Relaxed structures: Im-3m Na(111) on Pm-3m LaSn3(111)

4 cells of Na(111) on 3 of LaSn3(111), with [1-10] along [1-21]; the film is strained by −1.0% and −1.0% in the plane and +1.0% along its normal. The learned potential PET-MAD placed the film on the substrate, for up to three pairs of terminations. DFT then relaxed up to 6 Å on each side of the interface, with the rest of the substrate held and the rest of the film rigid, and the same atoms of each slab alone.

The interface (La15Na40Sn45), relaxed in r2SCAN+rVV10:
100
Lattice="0 11.7114 0 -10.1424 -5.8557 0 0 0 38.4" pbc="T T F"
Sn -8.3 -4.789 7.435
Sn -6.764 -2.137 7.444
Sn -8.617 1.071 7.443
Sn -4.919 1.067 7.435
Sn -1.856 1.071 7.443
Sn -3.383 3.719 7.444
Sn -5.237 6.927 7.443
Sn -1.538 6.923 7.435
Sn -0.002 9.574 7.444
La -3.383 -1.95 7.619
La -6.764 3.905 7.619
La -0.003 3.905 7.619
Sn -8.394 -2.965 10.169
Sn -5.142 -2.964 10.163
Sn -3.386 0.086 10.161
Sn -8.523 2.891 10.163
Sn -5.013 2.891 10.169
Sn -1.761 2.891 10.163
Sn -6.767 5.942 10.161
Sn -0.005 5.942 10.161
Sn -1.633 8.747 10.169
La -6.77 0 10.251
La -0.008 0 10.251
La -3.389 5.855 10.251
La -6.762 -3.904 12.92
Sn -8.452 -0.976 12.92
Sn -5.071 -0.976 12.92
Sn -1.69 -0.976 12.92
Sn -6.762 1.952 12.92
La -3.381 1.952 12.92
Sn 0 1.952 12.92
Sn -8.452 4.88 12.92
Sn -5.071 4.88 12.92
Sn -1.69 4.88 12.92
Sn -3.381 7.808 12.92
La 0 7.808 12.92
Sn -5.059 1.005 15.616
La -6.79 3.915 15.642
Sn -5.078 6.838 15.627
Sn -0.029 9.729 15.618
Sn -8.433 -4.83 15.65
Sn -6.786 -2.006 15.654
La -3.405 -1.936 15.691
Sn -8.471 0.983 15.662
Sn -1.725 0.999 15.669
Sn -3.399 3.855 15.661
La -0.027 3.925 15.697
Sn -1.646 6.884 15.661
La -6.718 0.002 18.21
La -3.403 5.888 18.209
La -0.011 11.675 18.203
Sn -8.607 2.791 18.407
Sn -4.898 2.864 18.369
Sn -6.786 6.049 18.38
Sn -1.453 8.616 18.411
Sn -5.343 -3.061 18.46
Sn -3.348 0.306 18.468
Sn -8.436 -2.937 18.569
Sn -10.133 0.041 18.618
Sn -1.723 2.9 18.594
Na -3.379 -1.948 20.594
Na -6.771 3.91 20.788
Na -8.511 1.173 21.112
Na -3.518 3.744 21.089
Na -8.238 6.804 21.083
Na -6.682 -2.002 21.442
Na -1.768 0.941 21.448
Na -0.005 3.914 21.414
Na -1.663 6.927 21.437
Na -5.151 0.961 22.525
Na -5.009 6.755 22.534
Na -10.057 3.997 22.555
Na -3.355 9.767 24.015
Na -8.568 -4.646 24.225
Na -8.536 0.709 24.233
Na -3.053 3.929 24.222
Na -6.731 3.897 24.662
Na -1.727 0.901 25.143
Na -6.614 -1.982 25.159
Na -1.676 6.941 25.152
Na -10.102 -1.951 26.387
Na -5.031 0.977 26.387
Na -10.102 3.905 26.387
Na -5.031 6.833 26.387
Na -8.409 0.978 27.65
Na -3.338 3.906 27.65
Na -8.409 6.834 27.65
Na -3.338 9.762 27.65
Na -6.717 -1.948 28.939
Na -1.645 0.98 28.939
Na -6.717 3.908 28.939
Na -1.645 6.836 28.939
Na -10.092 -1.942 29.936
Na -5.021 0.986 29.936
Na -10.092 3.914 29.936
Na -5.021 6.841 29.936
Na -8.395 0.983 31.168
Na -3.324 3.911 31.168
Na -8.395 6.838 31.168
Na -3.324 9.766 31.168

The strained slab of Im-3m Na(111) alone (Na40), relaxed in r2SCAN+rVV10:
40
Lattice="0 11.7114 0 -10.1424 -5.8557 0 0 0 24" pbc="T T F"
Na -8.396 0.961 6.677
Na -3.32 3.914 6.668
Na -8.394 6.863 6.671
Na -3.354 9.761 6.663
Na -6.717 -1.943 8.004
Na -1.644 0.974 7.964
Na -6.719 3.913 7.959
Na -1.642 6.845 7.972
Na -10.104 -1.949 8.887
Na -5.023 0.989 8.884
Na -10.096 3.91 8.883
Na -5.025 6.834 8.88
Na -8.407 0.982 10.216
Na -3.335 3.912 10.215
Na -8.407 6.838 10.214
Na -3.336 9.765 10.213
Na -6.716 -1.948 11.523
Na -1.643 0.982 11.508
Na -6.716 3.903 11.503
Na -1.643 6.835 11.511
Na -10.096 -1.949 12.556
Na -5.025 0.979 12.556
Na -10.096 3.907 12.556
Na -5.025 6.835 12.556
Na -8.403 0.98 13.819
Na -3.332 3.908 13.819
Na -8.403 6.836 13.819
Na -3.332 9.764 13.819
Na -6.711 -1.946 15.108
Na -1.639 0.982 15.108
Na -6.711 3.91 15.108
Na -1.639 6.838 15.108
Na -10.086 -1.94 16.105
Na -5.015 0.988 16.105
Na -10.086 3.916 16.105
Na -5.015 6.843 16.105
Na -8.389 0.985 17.337
Na -3.318 3.913 17.337
Na -8.389 6.84 17.337
Na -3.318 9.768 17.337
